Relaxed crystal structures

Li5ScCl8 (Cmmm), relaxed in r2SCAN:
{"group": "Cmmm", "cell": {"a": 7.294, "b": 10.325, "c": 7.331}, "sites": [["Li", "2a", 0, 0, 0], ["Li", "8m", 0.25, 0.25, 0.2288], ["Sc", "2d", 0, 0, 0.5], ["Cl", "4i", 0, 0.2432, 0], ["Cl", "4j", 0, 0.2415, 0.5], ["Cl", "8o", 0.238, 0, 0.2576]]}

Li4ScSeBr5 (C2/m), relaxed in r2SCAN:
{"group": "C2/m", "cell": {"a": 12.524, "b": 5.353, "c": 7.999, "beta": 110.48}, "sites": [["Sc", "2a", 0, 0, 0], ["Se", "2b", 0, 0.5, 0], ["Br", "4i", 0.159, 0, 0.8485], ["Br", "4i", 0.1709, 0, 0.3216], ["Br", "2d", 0, 0.5, 0.5], ["Li", "4i", 0.6537, 0, 0.8234], ["Li", "4i", 0.638, 0, 0.3371]]}

Li4ScTeBr5 (C2/m), relaxed in r2SCAN:
{"group": "C2/m", "cell": {"a": 12.688, "b": 5.67, "c": 8.139, "beta": 112.21}, "sites": [["Sc", "2a", 0, 0, 0], ["Te", "2b", 0, 0.5, 0], ["Br", "4i", 0.1568, 0, 0.8542], ["Br", "4i", 0.1728, 0, 0.3269], ["Br", "2d", 0, 0.5, 0.5], ["Li", "4i", 0.6624, 0, 0.8222], ["Li", "4i", 0.6449, 0, 0.3618]]}

Li4ScTeBr5 (C2/m), relaxed in HSE06:
{"group": "C2/m", "cell": {"a": 12.774, "b": 5.68, "c": 8.181, "beta": 113.17}, "sites": [["Sc", "2a", 0, 0, 0], ["Te", "2b", 0, 0.5, 0], ["Br", "4i", 0.1549, 0, 0.8582], ["Br", "4i", 0.1737, 0, 0.3268], ["Br", "2d", 0, 0.5, 0.5], ["Li", "4i", 0.6615, 0, 0.8259], ["Li", "4i", 0.6417, 0, 0.3623]]}

Li10Sc3TeBr17 (I4/mcm), relaxed in r2SCAN:
{"group": "I4/mcm", "cell": {"a": 16.727, "c": 11.06}, "sites": [["Sc", "4a", 0, 0, 0.25], ["Te", "4c", 0, 0, 0], ["Sc", "8h", 0.3321, 0.8321, 0], ["Li", "8h", 0.1752, 0.6752, 0], ["Li", "16k", 0.168, -0.0096, 0], ["Li", "16j", 0.3458, 0, 0.25], ["Br", "16j", 0.1619, 0, 0.25], ["Br", "16k", 0.1707, 0.1765, 0], ["Br", "16k", 0.3275, 0.9956, 0], ["Br", "16l", 0.3405, 0.8405, 0.2409], ["Br", "4b", 0, 0.5, 0.25]]}

Li10Sc3TeBr17 (I-4c2), relaxed in r2SCAN:
{"group": "I-4c2", "cell": {"a": 16.667, "c": 11.19}, "sites": [["Sc", "4a", 0, 0, 0.25], ["Te", "4b", 0, 0, 0], ["Sc", "8h", 0.3325, 0.8325, 0], ["Li", "8e", 0.1689, 0.1689, 0.25], ["Li", "16i", 0.1728, -0.011, 0.9999], ["Li", "16i", 0.3477, 1.0002, 0.2541], ["Br", "16i", 0.1625, 0.0026, 0.2492], ["Br", "16i", 0.1687, 0.174, 0.0083], ["Br", "16i", 0.3289, 0.993, 0.0024], ["Br", "16i", 0.338, 0.8359, 0.2381], ["Br", "4c", 0, 0.5, 0.25]]}

Li10Sc3TeI17 (I-4c2), relaxed in r2SCAN:
{"group": "I-4c2", "cell": {"a": 18.256, "c": 11.802}, "sites": [["Sc", "4a", 0, 0, 0.25], ["Te", "4b", 0, 0, 0], ["Sc", "8h", 0.3319, 0.8319, 0], ["Li", "8e", 0.1686, 0.1686, 0.25], ["Li", "16i", 0.162, 0.984, 0.0009], ["Li", "16i", 0.3486, 0.0023, 0.2526], ["I", "16i", 0.1598, 0.0012, 0.2501], ["I", "16i", 0.1709, 0.1729, 0.0035], ["I", "16i", 0.326, 0.9918, 0.0019], ["I", "16i", 0.3369, 0.8353, 0.2449], ["I", "4c", 0, 0.5, 0.25]]}

Li10Sc3TeBr17 (P1), relaxed in r2SCAN:
{"group": "P1", "cell": {"a": 11.778, "b": 11.735, "c": 8.868, "alpha": 63.03, "beta": 132.15, "gamma": 120.07}, "sites": [["Sc", "1a", 0.992, 0.996, 0], ["Sc", "1a", 0.3365, 0.9984, 0.0021], ["Sc", "1a", 0.3347, 0.3371, -0.0004], ["Li", "1a", -0.0118, 0.3526, -0.0123], ["Li", "1a", 0.694, 0.3439, -0.0031], ["Li", "1a", -0.0139, 0.6519, -0.0161], ["Li", "1a", 0.662, 0.0036, -0.0133], ["Li", "1a", 0.3287, 0.6781, -0.0173], ["Li", "1a", 0.6555, 0.6725, -0.0227], ["Li", "1a", 0.6744, 0.5185, 0.5087], ["Li", "1a", 0.6722, 0.1789, 0.5109], ["Li", "1a", 0.3227, 0.5193, 0.4863], ["Li", "1a", -0.0268, 0.818, 0.4613], ["Te", "1a", 0.3313, 0.0798, 0.2567], ["Br", "1a", -0.015, 0.0728, 0.2287], ["Br", "1a", 0.6508, 0.0898, 0.2202], ["Br", "1a", 0.0083, 0.4259, 0.2363], ["Br", "1a", 0.3275, 0.4256, 0.22], ["Br", "1a", 0.6521, 0.4143, 0.2352], ["Br", "1a", -0.0191, 0.7524, 0.2169], ["Br", "1a", 0.3255, 0.7555, 0.223], ["Br", "1a", 0.6564, 0.7492, 0.22], ["Br", "1a", 0.006, 0.2484, 0.7624], ["Br", "1a", 0.3271, 0.2483, 0.7597], ["Br", "1a", 0.6777, 0.2588, 0.7483], ["Br", "1a", -0.0076, 0.5956, 0.7339], ["Br", "1a", 0.3293, 0.5748, 0.7486], ["Br", "1a", 0.6495, 0.5739, 0.7411], ["Br", "1a", 0.0075, 0.9245, 0.7612], ["Br", "1a", 0.3233, 0.923, 0.7498], ["Br", "1a", 0.6764, 0.9297, 0.7426]]}

Li10Sc3TeBr17 (P2/m), relaxed in r2SCAN:
{"group": "P2/m", "cell": {"a": 6.759, "b": 35.274, "c": 6.865, "beta": 109.63}, "sites": [["Sc", "2i", 0, 0.057, 0], ["Sc", "2j", 0.5, 0.2248, 0], ["Sc", "2i", 0, 0.3867, 0], ["Li", "1d", 0.5, 0, 0], ["Li", "2j", 0.5, 0.1139, 0], ["Li", "2i", 0, 0.1715, 0], ["Li", "2i", 0, 0.2801, 0], ["Li", "2j", 0.5, 0.334, 0], ["Li", "2j", 0.5, 0.4445, 0], ["Li", "1b", 0, 0.5, 0], ["Li", "1c", 0, 0, 0.5], ["Li", "2l", 0.5, 0.0649, 0.5], ["Li", "2k", 0, 0.2248, 0.5], ["Li", "2k", 0, 0.4441, 0.5], ["Li", "1h", 0.5, 0.5, 0.5], ["Te", "2m", 0.2547, 0, 0.2579], ["Br", "4o", 0.7549, 0.0585, 0.2391], ["Br", "4o", 0.2483, 0.112, 0.2312], ["Br", "4o", 0.7468, 0.1722, 0.2379], ["Br", "4o", 0.2543, 0.225, 0.2335], ["Br", "4o", 0.7454, 0.2776, 0.2391], ["Br", "4o", 0.2473, 0.3373, 0.2304], ["Br", "4o", 0.7593, 0.3924, 0.235], ["Br", "4o", 0.2366, 0.4455, 0.2385], ["Br", "2n", 0.7403, 0.5, 0.2597]]}
